Relaxed structures: R-3m CaCN2(01-12) on Cc Cu2SnS3(010)

2 cells of CaCN2(01-12) on 1 of Cu2SnS3(010), with [2-201] along [100]; the film is strained by +4.1% and +0.6% in the plane and −1.1% along its normal. The learned potential PET-MAD placed the film on the substrate, for up to three pairs of terminations. DFT then relaxed up to 6 Å on each side of the interface, with the rest of the substrate held and the rest of the film rigid, and the same atoms of each slab alone.

The interface (14 C, 14 Ca, 16 Cu, 28 N, 24 S and 8 Sn atoms), relaxed in r2SCAN+rVV10:
104
Lattice="6.6126 0 0 2.2248 6.2501 0 0 0 56" pbc="T T F"
S 6.773 2.388 7.447
S 4.476 5.657 7.391
Cu 0.351 0.284 8.123
Sn 4.722 3.401 8.068
Cu 7.722 3.141 9.393
S 7.672 5.451 9.362
Cu 5.477 6.211 9.386
S 3.245 2.287 9.591
S 6.593 2.453 11.315
Sn 2.301 6.194 11.272
Cu 4.387 3.19 11.369
S 4.591 5.476 11.379
Cu 3.283 0.071 13.275
S 3.483 2.352 13.313
Sn 1.195 3.088 13.41
S 7.705 5.59 13.375
S 4.395 5.463 15.078
Cu 0.053 0.058 15.221
Cu 4.472 3.183 15.192
S 6.589 2.338 15.336
S 3.286 2.465 17.039
Sn 5.614 6.213 17.004
Cu 7.702 3.196 17.138
S 7.902 5.477 17.1
Cu 6.589 0.071 19.008
S 6.789 2.352 19.046
Sn 4.502 3.088 19.143
S 4.399 5.59 19.107
S 7.702 5.463 20.81
Cu 1.166 3.183 20.925
Cu 3.36 0.058 20.954
S 3.283 2.338 21.069
Sn 2.308 6.213 22.737
S 6.592 2.465 22.772
S 4.595 5.477 22.833
Cu 4.396 3.196 22.871
Cu 3.287 0.059 24.745
S 3.484 2.336 24.759
S 7.701 5.564 24.829
Sn 1.194 3.058 24.893
S 4.388 5.429 26.539
Cu 0.055 0.04 26.659
Cu 4.435 3.153 26.651
S 6.545 2.308 26.804
Sn 3.461 0.116 28.302
Cu 1.167 3.149 28.455
S 7.894 5.447 28.542
S 3.362 2.499 28.565
N 4.925 5.807 30.381
N 7.086 2.655 30.626
Ca 0.282 0.204 30.926
Ca 4.723 3.306 30.931
C 3.579 0.178 31.021
C 1.409 3.321 31.076
N 4.472 0.81 31.539
N 2.353 3.993 31.494
N 0.57 0.37 33.368
N 4.98 3.506 33.373
C 1.495 1.034 33.84
C 5.905 4.17 33.843
Ca 4.816 1.052 33.901
Ca 2.602 4.163 33.861
N 2.417 1.695 34.314
N 6.827 4.833 34.315
N 5.044 1.164 36.284
N 2.85 4.288 36.284
Ca 2.624 1.881 36.749
C 5.929 1.883 36.749
C 3.735 5.008 36.749
Ca 7.042 5.006 36.749
N 6.814 2.601 37.214
N 4.62 5.726 37.214
N 2.92 2 39.17
N 7.339 5.125 39.17
C 3.805 2.719 39.635
Ca 7.113 2.717 39.635
Ca 4.919 5.842 39.635
C 8.224 5.844 39.635
N 0.272 0.312 40.1
N 4.69 3.437 40.1
N 7.409 2.836 42.056
N 5.215 5.961 42.056
Ca 0.57 0.428 42.521
C 3.875 0.431 42.52
C 1.681 3.556 42.52
Ca 4.989 3.553 42.521
N 4.761 1.149 42.985
N 2.567 4.274 42.985
N 0.784 0.628 44.969
N 5.202 3.753 44.969
C 1.721 1.303 45.383
Ca 5.029 1.304 45.436
Ca 2.835 4.429 45.436
C 6.14 4.428 45.383
N 2.659 1.977 45.799
N 7.077 5.102 45.799
N 5.151 1.392 47.936
N 2.957 4.517 47.936
Ca 2.767 2.052 48.197
Ca 7.186 5.177 48.197
C 6.123 2.091 48.264
C 3.929 5.216 48.264
N 7.085 2.777 48.563
N 4.891 5.902 48.563

The strained slab of R-3m CaCN2(01-12) alone (14 C, 14 Ca and 28 N atoms), relaxed in r2SCAN+rVV10:
56
Lattice="6.6126 0 0 2.2248 6.2501 0 0 0 32" pbc="T T F"
N 7.171 2.639 7.149
N 4.977 5.764 7.149
C 3.719 0.204 7.429
C 1.525 3.329 7.429
Ca 0.467 0.243 7.478
Ca 4.886 3.368 7.478
N 4.699 0.904 7.728
N 2.505 4.029 7.728
N 0.549 0.301 9.87
N 4.968 3.426 9.87
Ca 4.796 0.977 10.22
Ca 2.602 4.102 10.22
C 1.492 0.979 10.274
C 5.91 4.104 10.274
N 2.435 1.658 10.672
N 6.854 4.783 10.672
N 5.062 1.125 12.651
N 2.869 4.25 12.651
Ca 2.642 1.843 13.116
C 5.947 1.845 13.116
C 3.753 4.97 13.116
Ca 7.061 4.968 13.116
N 6.833 2.563 13.581
N 4.639 5.688 13.581
N 2.939 1.962 15.537
N 7.357 5.087 15.537
C 3.823 2.681 16.001
Ca 7.131 2.679 16.002
Ca 4.937 5.804 16.002
C 8.242 5.806 16.001
N 0.29 0.274 16.466
N 4.709 3.399 16.466
N 7.428 2.798 18.422
N 5.234 5.923 18.422
Ca 0.589 0.39 18.888
C 3.894 0.393 18.887
C 1.7 3.518 18.887
Ca 5.007 3.515 18.888
N 4.779 1.111 19.352
N 2.585 4.236 19.352
N 0.802 0.59 21.335
N 5.221 3.715 21.335
C 1.74 1.265 21.75
Ca 5.048 1.266 21.803
Ca 2.854 4.391 21.803
C 6.158 4.39 21.75
N 2.677 1.939 22.166
N 7.096 5.064 22.166
N 5.169 1.354 24.303
N 2.975 4.479 24.303
Ca 2.785 2.014 24.564
C 6.141 2.053 24.631
Ca 7.204 5.139 24.564
C 3.947 5.178 24.631
N 7.103 2.739 24.93
N 4.909 5.864 24.93

The interface (14 C, 14 Ca, 16 Cu, 28 N, 24 S and 8 Sn atoms), relaxed in r2SCAN+rVV10:
104
Lattice="6.6126 0 0 2.2248 6.2501 0 0 0 57.6" pbc="T T F"
S 7.853 5.85 7.086
Cu 5.997 5.852 8.071
Sn 6.596 0.063 9.166
S 6.681 2.545 9.318
S 4.474 5.455 9.485
Cu 4.704 3.302 9.974
Cu 5.567 6.237 11.339
S 3.438 2.267 11.426
Sn 1.182 3.097 11.445
S 7.761 5.602 11.382
S 4.395 5.463 13.126
Cu 4.472 3.183 13.241
Cu 0.053 0.058 13.27
S 6.589 2.338 13.385
S 3.286 2.465 15.088
S 7.902 5.477 15.149
Sn 5.614 6.213 15.053
Cu 7.702 3.196 15.187
Cu 6.589 0.071 17.057
S 6.789 2.352 17.095
Sn 4.502 3.088 17.191
S 4.399 5.59 17.156
S 7.702 5.463 18.859
Cu 3.36 0.058 19.003
Cu 1.166 3.183 18.974
S 3.283 2.338 19.117
S 6.592 2.465 20.821
Sn 2.308 6.213 20.785
Cu 4.396 3.196 20.92
S 4.595 5.477 20.882
Cu 3.283 0.071 22.79
S 3.483 2.352 22.828
Sn 1.195 3.088 22.924
S 7.705 5.59 22.889
S 4.395 5.463 24.592
Cu 0.053 0.058 24.736
Cu 4.472 3.183 24.706
S 6.574 2.332 24.845
S 3.275 2.472 26.523
Sn 5.591 6.225 26.532
S 7.862 5.417 26.583
Cu 7.695 3.125 26.673
Cu 0.251 0.304 28.001
S 6.712 2.419 28.612
S 4.433 5.657 28.633
Sn 4.394 3.165 28.65
Cu 1.056 2.714 30.529
S 3.276 2.516 30.586
N 7.047 2.924 32.413
N 4.818 5.982 32.789
C 1.336 3.62 32.913
Ca 4.671 3.563 32.905
Ca 0.314 0.483 33.002
C 3.582 0.398 33.055
N 4.578 1.079 33.343
N 2.233 4.295 33.387
N 4.871 3.681 35.342
N 0.437 0.605 35.39
Ca 4.677 1.241 35.774
C 1.379 1.276 35.808
Ca 2.51 4.397 35.804
C 5.798 4.358 35.784
N 2.32 1.948 36.223
N 6.725 5.035 36.227
N 4.934 1.385 38.199
N 2.74 4.51 38.199
Ca 2.514 2.102 38.664
C 5.819 2.104 38.663
C 3.625 5.229 38.663
Ca 6.932 5.227 38.664
N 6.704 2.822 39.128
N 4.51 5.947 39.128
N 2.81 2.221 41.084
N 7.229 5.346 41.084
C 3.695 2.941 41.549
Ca 7.002 2.938 41.55
Ca 4.809 6.063 41.55
C 8.114 6.066 41.549
N 6.774 0.534 42.014
N 4.58 3.659 42.014
N 7.299 3.057 43.97
N 5.105 6.182 43.97
Ca 0.46 0.65 44.435
C 3.765 0.652 44.435
C 1.571 3.777 44.435
Ca 4.879 3.775 44.435
N 4.65 1.37 44.9
N 2.457 4.495 44.9
N 0.674 0.849 46.883
N 5.092 3.974 46.883
C 1.611 1.524 47.298
C 6.03 4.649 47.298
Ca 4.919 1.525 47.35
Ca 2.725 4.65 47.35
N 2.549 2.198 47.713
N 6.967 5.323 47.713
N 5.04 1.613 49.851
N 2.846 4.738 49.851
Ca 2.657 2.273 50.112
Ca 7.075 5.398 50.112
C 6.013 2.312 50.179
C 3.819 5.437 50.179
N 6.975 2.998 50.477
N 4.781 6.123 50.477
